Relaxed surfaces of PtPdSi2 (P21/m)

Miller indices refer to the conventional cell with roughly a = 5.6 Å, b = 3.5 Å, c = 6.0 Å, beta = 90.3°. A slab's termination, or an adsorbate's site, needn't be the most stable one. Unless it was free, the lattice is the bulk crystal's, which may come from another functional.

A (011) slab (6 Pd, 6 Pt and 12 Si atoms), relaxed in RPBE:
24
Lattice="5.6611 0 0 0.0181 7.0771 0 0 0 22.5081" pbc="T T F"
Si 3.833 0.749 7.281
Si 4.691 4.271 7.286
Pd 2.833 5.667 8.144
Pt 5.635 2.18 8.189
Pt 5.598 6.375 8.32
Pd 2.867 2.837 8.424
Si 1.79 0.707 9.002
Si 1.006 4.282 9.078
Si 4.619 2.645 10.311
Si 3.929 6.174 10.256
Pt 5.646 0.579 11.184
Pd 2.868 4.108 11.206
Pd 2.812 1.149 11.302
Pt 0.033 4.677 11.324
Si 1.06 2.612 12.197
Si 1.768 6.16 12.252
Si 4.673 0.974 13.43
Si 3.889 4.549 13.506
Pd 2.812 2.42 14.085
Pt 0.099 5.959 14.188
Pt 0.044 3.076 14.32
Pd 2.864 6.666 14.364
Si 0.988 0.985 15.222
Si 1.846 4.508 15.227

A (011) slab with H added as an adsorbate (1 H, 6 Pd, 6 Pt and 12 Si atoms), relaxed in RPBE with the first 14 atoms held:
25
Lattice="5.6611 0 0 0.0181 7.0771 0 0 0 22.5081" pbc="T T F"
Si 3.833 0.749 6.031
Si 4.691 4.271 6.036
Pt 5.635 2.18 6.939
Pd 2.833 5.667 6.894
Pt 5.598 6.375 7.07
Pd 2.867 2.837 7.174
Si 1.79 0.707 7.752
Si 1.006 4.282 7.828
Si 3.929 6.174 9.006
Si 4.619 2.645 9.061
Pt 5.646 0.579 9.934
Pd 2.868 4.108 9.956
Pd 2.812 1.149 10.052
Pt 0.033 4.677 10.074
Si 1.059 2.614 10.924
Si 1.774 6.155 10.982
Si 4.651 0.976 12.201
Si 3.85 4.541 12.245
Pd 2.787 2.415 12.881
Pt 0.078 5.95 12.903
Pt 0.033 3.083 13.037
Pd 2.851 6.651 13.108
Si 0.98 0.966 13.951
Si 1.819 4.521 13.955
H 0.676 0.991 15.422

A (011) slab with CO added as an adsorbate (1 C, 1 O, 6 Pd, 6 Pt and 12 Si atoms), relaxed in RPBE with the first 14 atoms held:
26
Lattice="5.6611 0 0 0.0181 7.0771 0 0 0 22.5081" pbc="T T F"
Si 3.833 0.749 6.031
Si 4.691 4.271 6.036
Pt 5.635 2.18 6.939
Pd 2.833 5.667 6.894
Pt 5.598 6.375 7.07
Pd 2.867 2.837 7.174
Si 1.79 0.707 7.752
Si 1.006 4.282 7.828
Si 3.929 6.174 9.006
Si 4.619 2.645 9.061
Pt 5.646 0.579 9.934
Pd 2.868 4.108 9.956
Pd 2.812 1.149 10.052
Pt 0.033 4.677 10.074
Si 1.055 2.608 10.942
Si 1.764 6.172 10.982
Si 4.743 0.923 12.216
Si 3.953 4.502 12.232
Pd 2.865 2.367 12.819
Pt 0.134 5.925 12.986
Pt 0.068 3.01 13.102
Pd 2.908 6.615 13.106
Si 1.893 4.438 13.816
Si 1.058 0.934 14.001
C 2.24 4.379 15.634
O 2.499 4.332 16.763

A (011) slab with CO added as an adsorbate (1 C, 1 O, 6 Pd, 6 Pt and 12 Si atoms), relaxed in RPBE with the first 14 atoms held:
26
Lattice="5.6611 0 0 0.0181 7.0771 0 0 0 22.5081" pbc="T T F"
Si 3.833 0.749 6.031
Si 4.691 4.271 6.036
Pt 5.635 2.18 6.939
Pd 2.833 5.667 6.894
Pt 5.598 6.375 7.07
Pd 2.867 2.837 7.174
Si 1.79 0.707 7.752
Si 1.006 4.282 7.828
Si 3.929 6.174 9.006
Si 4.619 2.645 9.061
Pt 5.646 0.579 9.934
Pd 2.868 4.108 9.956
Pd 2.812 1.149 10.052
Pt 0.033 4.677 10.074
Si 1.047 2.605 10.843
Si 1.732 6.171 11.097
Si 4.712 0.978 12.227
Si 3.851 4.696 12.327
Pd 2.839 2.491 12.6
Pt 5.657 3.155 12.888
Pt 0.114 6.057 13.09
Pd 2.847 6.731 13.23
Si 1.195 1.366 14.071
Si 1.775 4.308 14.058
C 1.758 2.827 15.557
O 1.975 2.786 16.719

A (011) slab with CO added as an adsorbate (1 C, 1 O, 6 Pd, 6 Pt and 12 Si atoms), relaxed in RPBE with the first 14 atoms held:
26
Lattice="5.6611 0 0 0.0181 7.0771 0 0 0 22.5081" pbc="T T F"
Si 3.833 0.749 6.031
Si 4.691 4.271 6.036
Pt 5.635 2.18 6.939
Pd 2.833 5.667 6.894
Pt 5.598 6.375 7.07
Pd 2.867 2.837 7.174
Si 1.79 0.707 7.752
Si 1.006 4.282 7.828
Si 3.929 6.174 9.006
Si 4.619 2.645 9.061
Pt 5.646 0.579 9.934
Pd 2.868 4.108 9.956
Pd 2.812 1.149 10.052
Pt 0.033 4.677 10.074
Si 1.813 6.162 10.938
Si 1.03 2.618 11.065
Si 4.78 0.973 12.207
Si 4.028 4.498 12.157
Pd 2.84 2.398 12.779
Pt 0.219 5.917 12.85
Pd 3.009 6.64 13.031
Pt 0.086 2.996 13.415
Si 2.064 4.517 13.897
Si 1.179 0.784 14.066
C 5.114 3.166 15.263
O 4.79 3.237 16.366
